Relaxed structures: amorphous Zn32Sn26In23Mg19 oxide

A learned potential made each cell by melting and quenching, and DFT then relaxed it at 0 K.

A cell of the glass, with its volume free (In10Mg8O59Sn11Zn14), relaxed in r2SCAN+rVV10:
102
Lattice="10.8346 0 0 0 10.8346 0 0 0 10.8346" pbc="T T T"
O 10.816 0.386 0.063
O 7.261 4.499 0.172
O 2.297 6.606 0.22
Zn 4.848 8.857 0.445
Mg 3.742 2.89 0.761
Zn 9.105 4.178 0.784
Zn 6.678 0.449 0.889
Mg 1.693 10.691 1.001
O 4.578 4.673 1.05
O 10.344 5.779 1.122
O 0.814 8.799 1.056
O 1.942 4.069 1.24
Zn 9.967 7.821 1.164
O 8.012 7.536 1.493
O 2.923 1.344 1.611
O 5.638 2.106 1.557
In 9.619 0.661 1.755
O 8.872 2.577 1.834
Zn 6.286 3.938 1.862
Zn 2.281 7.959 1.929
O 5.198 9.98 2.047
O 4.233 7.474 2.161
O 7.846 10.624 2.345
Zn 1.499 2.606 2.418
In 3.393 5.397 2.623
O 0.687 0.771 2.65
In 4.519 0.941 2.899
Mg 0.181 5.614 2.974
O 7.69 4.669 3.051
O 1.817 6.579 3.288
In 7.808 6.689 3.304
O 2.704 9.461 3.386
Sn 4.813 8.778 3.631
O 10.598 3.866 3.727
O 9.835 7.022 3.693
Sn 8.701 3.058 3.792
O 2.463 3.608 3.855
O 4.872 5.093 4.094
O 9.33 1.092 4.209
Sn 1.565 0.126 4.295
Sn 7.573 0.106 4.371
O 6.861 2.192 4.391
O 6.473 7.765 4.361
O 3.309 1.024 4.613
O 5.607 10.482 4.648
Mg 2.144 7.888 4.733
Zn 4.034 3.631 4.97
O 8.61 9.3 5.145
O 0.792 9.392 5.238
O 3.952 7.972 5.317
In 0.989 3.463 5.402
Zn 5.362 6.38 5.368
Sn 10.185 8.032 5.354
O 0.764 1.372 5.738
O 8.985 3.184 5.838
O 0.998 6.939 6.011
Mg 4.398 0.583 6.178
Mg 9.626 1.23 6.211
O 4.837 2.606 6.346
O 6.977 4.742 6.398
Mg 7.45 8.341 6.44
O 7.629 0.736 6.482
Sn 6.901 2.661 6.552
O 2.725 4.297 6.589
O 9.034 6.933 6.585
O 5.916 7.312 7.006
O 0.089 4.52 7.052
Sn 8.932 4.851 7.173
Zn 4.282 8.316 7.312
Zn 1.172 0.417 7.614
O 2.925 1.162 7.599
Sn 1.619 5.84 7.575
O 4.931 10.128 7.601
Zn 6.275 5.779 7.984
O 8.337 9.278 8.04
O 10.19 0.954 8.079
Sn 3.664 3.139 8.069
O 8.208 3.298 8.269
O 3.003 7.212 8.312
O 6.038 1.908 8.423
Mg 9.426 7.527 8.535
O 0.604 9.488 8.451
In 6.9 10.771 8.483
O 5.071 4.528 8.79
O 8.122 6.051 8.773
O 2.342 4.596 9.143
O 0.338 6.514 9.058
In 4.004 0.265 9.337
Zn 9.521 2.265 9.359
Sn 9.763 10.239 9.441
Zn 6.649 3.335 9.592
O 3.708 2.254 9.83
In 1.607 8.25 9.814
O 8.271 0.718 10.072
In 4.033 5.851 10.136
O 10.382 3.685 10.22
O 5.495 7.32 10.2
O 9.39 8.429 10.245
O 5.77 10.39 10.26
O 3.01 9.697 10.531
Sn 0.918 5.058 10.628
In 7.387 6.63 10.653

A cell of the glass, with its volume free (In10Mg8O58Sn11Zn13), relaxed in r2SCAN+rVV10:
100
Lattice="10.6787 0 0 0 10.6787 0 0 0 10.6787" pbc="T T T"
O 1.306 0.389 0.029
In 7.828 4.701 0.107
O 6.837 8.005 0.235
O 9.649 8.954 0.225
O 9.019 6.309 0.583
Mg 3.539 3.914 0.656
Zn 2.967 10.253 0.72
O 1.547 3.653 0.797
In 5.791 1.686 0.948
O 4.122 8.406 0.875
In 8.592 10.66 0.98
In 0.1 5.219 1.07
Zn 5.523 6.9 1.111
O 1.598 6.687 1.426
O 7.032 3.442 1.467
O 10.047 1.577 1.637
O 4.212 5.578 1.706
O 4.363 0.347 1.942
Mg 7.964 7.651 1.963
O 4.442 2.925 2.239
O 7.28 0.923 2.368
Zn 0.332 8.064 2.451
O 6.796 6.105 2.631
Mg 4.867 9.25 2.561
O 1.623 9.64 2.605
In 8.494 2.615 2.85
O 9.867 4.323 2.84
O 9.423 9.898 2.843
O 1.797 1.793 3.142
In 5.657 4.397 3.062
Sn 2.922 6.295 3.136
O 9.449 7.154 3.146
O 6.638 8.72 3.127
Sn 0.284 0.46 3.181
Sn 3.709 1.515 3.461
Zn 8.483 5.457 3.729
O 3.935 7.962 3.682
Zn 0.735 3.401 3.797
O 2.239 4.575 3.9
Zn 7.593 10.236 3.907
O 1.41 7.289 4.131
O 9.907 1.919 4.275
O 7.271 3.617 4.297
Mg 5.986 7.192 4.336
O 4.543 5.541 4.504
O 3.824 10.438 4.534
Sn 2.327 9.008 4.584
O 4.326 2.66 4.996
Zn 9.329 7.663 4.957
O 6.361 0.679 5.14
O 0.843 10.43 5.05
O 7.735 6.399 5.37
O 8.45 9.398 5.502
Sn 3.274 4.28 5.673
In 6.324 2.64 5.918
O 1.281 3.105 5.873
Zn 9.91 2.752 6.046
O 5.662 8.228 6.032
Sn 5.137 10.183 6.159
O 10.542 8.116 6.373
O 2.788 8.605 6.52
Sn 10.081 10.114 6.468
O 5.765 4.548 6.759
O 2.854 5.854 6.844
O 9.094 1.196 6.893
O 9.089 4.205 7.013
Zn 4.272 7.21 7
Mg 7.481 8.557 7.018
O 3.786 0.518 7.234
In 2.013 1.71 7.234
Sn 7.513 5.43 7.197
In 1.282 7.175 7.418
O 3.504 3.283 7.549
O 0.928 10.641 7.787
O 6.468 2.049 7.945
O 6.367 9.983 7.874
O 8.117 7.089 8.061
O 9.07 9.593 8.268
Zn 3.063 9.557 8.374
Sn 7.864 0.68 8.48
Zn 10.228 4.286 8.531
Zn 2.258 4.448 8.643
Mg 5.062 4.142 8.719
Mg 4.752 1.345 8.788
O 0.992 2.798 8.769
O 0.774 5.74 8.836
O 4.277 7.898 8.801
O 6.826 4.901 9.087
O 1.536 8.438 9.255
Sn 0.107 9.901 9.536
O 9.519 0.966 9.805
O 3.61 5.199 9.782
Zn 8.489 7.632 9.847
O 4.045 10.528 9.795
Mg 5.507 9.152 9.864
O 4.729 2.738 10.162
O 6.917 0.317 10.315
In 2.943 7.1 10.34
O 9.696 3.794 10.382
Sn 0.373 2.226 10.64

A cell of the glass, with its volume free (In10Mg8O59Sn11Zn14), relaxed in r2SCAN+rVV10:
102
Lattice="10.7493 0 0 0 10.7493 0 0 0 10.7493" pbc="T T T"
O 2.081 5.29 0.198
O 6.017 9.573 0.156
O 8.523 0.828 0.253
O 10.149 6.305 0.744
O 3.369 7.56 0.729
O 8.285 4.256 0.793
O 5.123 4.782 0.998
O 6.8 6.817 1.033
In 1.439 1.641 1.132
Mg 4.035 9.468 1.125
In 9.919 9.927 1.088
Zn 3.329 4.156 1.153
Sn 1.367 6.963 1.245
O 5.452 1.558 1.644
Zn 6.843 8.642 1.658
Zn 7.255 0.782 1.777
Mg 4.861 6.678 1.766
O 2.851 0.109 2.128
In 8.448 6.12 2.133
Zn 9.242 3.366 2.181
In 6.245 3.505 2.199
O 0.683 8.661 2.213
O 0.312 2.924 2.299
O 8.206 9.862 2.377
O 0.109 0.415 2.626
O 5.071 8.672 2.594
O 2.886 3.356 2.906
O 7.997 2.149 3.043
O 1.661 5.998 2.957
Zn 3.943 1.591 3.168
O 9.865 4.948 3.421
O 7.142 4.944 3.501
Sn 1.529 10.065 3.539
O 4.466 6.073 3.619
Sn 1.068 4.164 3.656
O 7.591 7.513 3.671
Zn 9.914 1.503 3.9
O 5.299 2.794 4.068
Mg 4.057 4.239 4.389
Mg 2.729 6.696 4.387
In 7.986 9.438 4.425
In 4.718 9.433 4.454
O 2.774 8.73 4.574
O 2.74 0.741 4.689
Sn 6.183 6.321 4.691
O 6.262 10.689 4.667
In 6.991 1.929 5.036
Zn 8.841 5.148 5.038
O 0.494 2.534 5.052
O 8.853 0.54 5.211
O 2.312 4.631 5.22
O 0.455 9.78 5.322
O 8.41 3.314 5.76
O 5.389 7.911 5.776
O 4.931 5.186 6.02
O 1.63 6.943 6.015
O 7.581 6.214 6.169
O 10.334 4.982 6.344
Sn 1.998 1.541 6.426
O 8.453 8.826 6.395
Sn 1.808 8.798 6.557
Sn 10.072 3.027 6.784
Sn 9.681 10.312 6.828
O 6.239 2.221 6.951
Sn 1.445 5.248 7.021
Mg 6.829 8.092 7.202
O 0.102 1.167 7.308
Zn 4.41 6.707 7.296
O 3.686 2.014 7.389
O 2.449 10.507 7.366
In 4.785 3.759 7.522
O 1.302 3.273 7.596
Zn 5.197 0.716 7.691
Zn 7.698 5.133 7.691
O 0.187 9.018 7.91
O 3.069 8.028 8.107
O 6.139 9.792 8.051
O 3.164 5.153 8.239
O 8.658 0.475 8.334
Zn 7.251 2.554 8.631
O 9.058 3.293 8.586
O 5.732 7.145 8.692
O 6.315 4.344 8.821
O 0.514 5.702 8.847
O 8.548 6.049 9.202
In 10.045 7.555 9.271
Zn 4.835 8.851 9.259
In 1.806 9.865 9.371
O 6.086 1.311 9.508
Mg 9.889 1.516 9.61
Mg 1.887 3.795 9.554
Mg 2.65 6.685 9.599
Sn 7.376 10.407 9.678
Sn 9.765 4.678 10.129
Zn 6.42 5.868 10.122
O 3.663 10.292 10.098
O 1.12 8.036 10.223
O 8.843 8.972 10.226
O 0.195 3.073 10.352
O 0.51 0.297 10.5
Zn 4.519 1.343 10.636
O 2.96 2.523 10.71

A cell of the glass, with its volume free (In10Mg8O59Sn11Zn14), relaxed in r2SCAN+rVV10:
102
Lattice="10.7773 0 0 0 10.7773 0 0 0 10.7773" pbc="T T T"
O 2.419 6.392 0.058
Zn 4.589 10.287 0.144
O 6.2 2.674 0.173
O 10.525 5.918 0.191
O 8.421 7.893 0.295
O 6.188 9.49 0.35
O 8.495 0.298 0.461
O 3.332 3.449 0.494
Sn 2.145 8.403 0.69
Mg 10.617 2.332 0.865
In 7.293 4.413 0.98
O 0.616 0.61 1.336
O 8.806 2.923 1.301
Zn 2.289 4.903 1.368
Mg 2.523 0.797 1.536
O 0.318 8.676 1.528
Mg 4.906 2.95 1.714
Sn 9.751 7.207 1.708
O 3.33 9.819 1.668
O 5.481 4.777 1.855
Mg 6.868 8.742 1.939
O 0.799 3.583 2.028
Zn 7.975 1.298 2.196
O 8.442 5.676 2.248
O 2.758 7.468 2.428
Zn 9.875 4.316 2.678
O 3.688 1.804 2.803
Zn 0.021 10.339 2.843
O 5.723 7.493 2.907
O 8.483 8.373 3.034
Mg 4.172 8.753 3.147
O 0.071 6.267 3.163
O 6.214 10.234 3.222
O 6.467 2.238 3.26
O 2.79 4.945 3.289
In 4.629 5.779 3.466
O 9.157 0.491 3.569
In 2.015 3.108 3.742
In 7.464 6.65 3.922
Sn 5.082 0.934 3.998
Sn 1.511 7.413 3.982
O 1.137 1.248 4.055
O 0.917 9.294 4.253
O 9.228 3.65 4.472
Zn 10.099 1.891 4.649
In 7.904 9.875 4.551
O 6.273 5.107 4.658
O 3.903 10.119 4.694
Mg 7.226 3.337 4.793
O 3.589 7.49 4.859
O 8.926 6.647 5.374
In 1.839 10.746 5.506
O 4.482 1.889 5.648
O 6.538 8.364 5.613
O 1.173 3.58 5.653
In 10.376 5.13 5.673
O 1.007 6.717 5.786
O 7.147 0.683 5.948
O 3.866 4.745 6.168
Sn 4.598 8.79 6.191
Zn 2.784 6.237 6.417
O 8.97 9.429 6.351
O 10.205 1.246 6.5
Mg 5.705 5.002 6.559
O 6.697 3.221 6.809
In 2.965 3.095 6.878
Sn 8.083 7.642 6.921
O 2.162 9.258 6.965
O 1.926 1.258 7.33
Sn 5.699 1.424 7.277
Sn 8.63 0.411 7.427
O 7.207 5.875 7.372
O 4.464 7.236 7.422
O 4.636 10.377 7.464
O 10.006 4.377 7.586
In 0.585 8.251 7.845
Sn 0.097 2.573 7.943
Zn 8.087 4.086 7.99
O 9.69 7.19 8.099
O 1.877 6.592 8.261
O 4.378 2.465 8.383
O 8.872 2.209 8.56
O 1.714 3.783 8.608
O 7.078 8.261 8.622
In 2.796 10.461 8.622
O 6.964 0.501 8.726
O 9.481 10.051 8.911
Zn 6.562 6.443 9.143
Sn 3.618 6.847 9.217
O 4.962 5.452 9.434
Zn 0.963 5.373 9.541
Zn 9.137 6.423 9.747
O 1.203 9.293 9.716
O 0.455 1.824 9.811
O 7.799 5.023 9.837
Zn 2.373 2.465 9.944
Zn 4.835 3.592 9.901
O 3.685 8.664 9.988
Sn 7.791 9.567 9.995
Mg 7.776 1.819 10.174
O 3.228 0.732 10.369
Zn 10.674 10.668 10.417

A cell of the glass, with its volume free (In10Mg8O58Sn11Zn13), relaxed in r2SCAN+rVV10:
100
Lattice="10.8035 0 0 0 10.8035 0 0 0 10.8035" pbc="T T T"
O 9.813 3.78 0.121
O 7.667 10.221 0.248
O 9.222 6.908 0.277
O 1.748 2.967 0.399
O 4.167 8.183 0.538
O 5.038 0.192 0.649
Mg 5.266 4.314 0.559
O 3.751 5.579 0.605
O 1.149 8.472 0.608
In 3.439 1.65 0.773
O 6.736 7.568 0.751
Mg 0.29 6.746 1.112
O 7.507 1.768 1.346
O 7.197 4.677 1.272
O 10.253 0.636 1.431
In 10.721 2.619 1.499
In 5.752 9.239 1.459
Zn 2.52 4.302 1.617
Sn 7.945 6.421 1.835
In 0.695 9.861 2.046
Sn 8.441 0.092 2.096
O 4.245 3.301 2.055
In 3.319 7.072 2.204
O 1.552 5.832 2.438
O 2.692 0.673 2.471
Zn 7.625 3.212 2.619
O 9.404 9.083 2.582
O 9.707 6.299 2.88
O 1.308 3.118 3.043
O 6.788 10.167 3.049
O 2.242 8.75 3.099
O 4.791 8.533 3.244
Zn 3.815 10.167 3.333
O 9.506 3.322 3.447
O 7.254 7.161 3.659
In 0.268 4.839 3.795
O 4.323 5.994 3.842
O 8.505 0.882 4.023
In 4.613 3.921 3.996
O 6.632 4.001 4.023
O 0.607 10.712 4.059
Sn 1.911 1.552 4.187
Sn 9.165 7.849 4.229
Sn 5.335 7.421 4.862
O 0.269 7.912 4.933
Sn 1.756 9.283 4.986
Sn 7.099 10.508 5.027
O 3.169 0.075 5.085
O 3.227 2.856 5.103
Sn 9.461 2.137 5.215
Zn 7.533 5.042 5.317
O 8.594 9.247 5.581
O 6.075 1.187 5.694
O 0.585 2.024 5.668
O 3.28 7.954 5.685
O 0.494 4.74 5.842
O 8.944 6.454 5.774
O 5.884 9.093 5.935
Mg 4.264 1.575 6.227
O 8.333 3.45 6.251
O 6.194 6.224 6.311
Zn 0.125 6.578 6.308
O 8.792 0.905 6.788
Mg 1.612 3.289 6.939
O 1.213 9.662 6.924
O 5.273 3.247 7.243
Zn 9.732 4.425 7.21
In 9.872 9.898 7.179
Mg 6.935 2.079 7.302
Mg 7.826 7.065 7.418
O 2.828 1.595 7.602
Sn 2.814 7.832 7.587
Zn 5.342 5.113 7.781
O 1.116 6.941 7.868
Zn 5.769 9.555 7.906
O 10.781 3.119 8.159
O 9.316 8.263 8.348
Sn 1.833 0.187 8.5
O 6.112 0.487 8.504
O 2.528 4.143 8.513
O 8.853 5.6 8.462
O 4.027 6.589 8.517
Zn 9.546 1.759 8.681
Zn 3.983 2.926 8.69
O 3.268 9.422 8.66
O 10.659 0.191 8.814
O 6.576 8.043 8.76
O 7.781 2.393 9.239
Zn 10.421 6.685 9.2
O 6.099 5.17 9.638
Mg 2.741 5.633 9.702
Zn 0.75 3.911 9.75
In 8.056 4.397 10.011
Zn 5.326 7.008 10.07
In 8.169 8.458 10.095
O 4.974 2.595 10.329
O 0.919 5.812 10.318
O 2.26 0.302 10.431
Sn 6.492 1.161 10.38
Mg 2.774 9.25 10.639

A cell of the glass, with its volume free (In8Mg8O55Sn11Zn13), relaxed in r2SCAN+rVV10:
95
Lattice="10.5683 0 0 0 10.5683 0 0 0 10.5683" pbc="T T T"
O 3.397 1.103 0.093
Zn 10.446 10.258 0.423
O 7.138 8.547 0.476
O 4.971 3.658 0.594
Zn 0.635 5.406 0.638
O 4.343 8.749 0.671
O 8.884 0.761 0.758
O 7.912 3.376 0.997
O 2.292 4.622 0.999
O 0.751 2.302 1.145
Zn 8.844 7.552 1.186
Sn 4.881 1.804 1.3
O 1.456 9.594 1.326
Sn 6.525 4.844 1.391
O 5.058 6.362 1.558
Mg 9.508 2.462 1.765
O 0.034 6.766 1.864
In 7.59 10.129 1.864
Zn 3.216 5.921 2.071
O 7.931 6.102 2.148
Sn 1.877 3.245 2.496
Mg 4.865 8.113 2.564
O 9.577 9.204 2.589
O 6.205 1.115 2.659
O 3.414 1.912 2.699
Sn 0.937 8.308 2.821
O 2.818 7.611 2.943
O 10.562 4.022 3.1
O 5.821 4.132 3.204
O 6.498 9.021 3.21
O 8.982 1.631 3.478
In 9.37 5.75 3.564
O 2.822 4.73 3.665
In 7.093 2.657 3.936
O 1.189 1.931 4.003
O 3.998 9.953 4.14
O 1.313 9.703 4.312
Mg 5.816 10.468 4.389
In 9.913 10.45 4.35
Sn 2.79 0.866 4.52
O 0.383 6.953 4.525
O 4.95 6.958 4.462
O 8.531 4 4.746
Sn 4.549 4.989 4.738
Zn 6.878 7.918 4.834
Mg 3.361 8.201 4.768
Sn 10.138 2.819 4.855
O 8.225 6.573 5.228
O 3.888 2.477 5.315
O 8.631 9.249 5.376
O 6.612 1.389 5.509
Zn 1.46 5.61 5.473
O 5.946 4.326 5.947
O 9.714 1.25 6.033
O 6.09 9.339 6.009
O 0.719 3.825 6.159
In 9.768 7.688 6.226
Zn 7.68 5.026 6.257
O 3.184 5.22 6.332
Zn 7.638 10.552 6.442
O 2.195 0.83 6.519
Mg 5.482 2.576 6.523
O 3.065 8.237 6.658
In 2.675 3.063 6.926
O 0.69 6.36 7.328
Zn 4.87 8.857 7.308
O 0.064 9.294 7.373
Sn 1.988 9.702 7.61
O 8.406 4.278 7.845
Mg 2.7 6.625 7.841
Zn 10.054 0.667 7.868
O 8.671 7.419 8.076
O 4.485 2.797 8.166
In 10.506 4.287 8.154
O 8.069 0.161 8.373
O 3.827 10.051 8.546
O 6.031 8.178 8.668
O 1.925 3.61 8.81
Zn 4.659 1.135 9.044
O 9.97 2.292 9.028
Mg 0.08 7.522 8.953
Zn 8.195 5.747 9.063
O 1.987 8.194 9.178
Sn 7.865 8.896 9.178
O 1.238 0.207 9.335
O 3.922 6.088 9.27
Zn 3.828 4.191 9.618
O 10.112 5.668 9.748
In 8.012 2.023 9.842
Mg 1.345 2.078 9.925
O 6.698 5.776 10.159
Sn 5.261 7.21 10.242
O 9.625 8.648 10.219
O 6.149 1.143 10.326
Sn 2.792 9.674 10.422
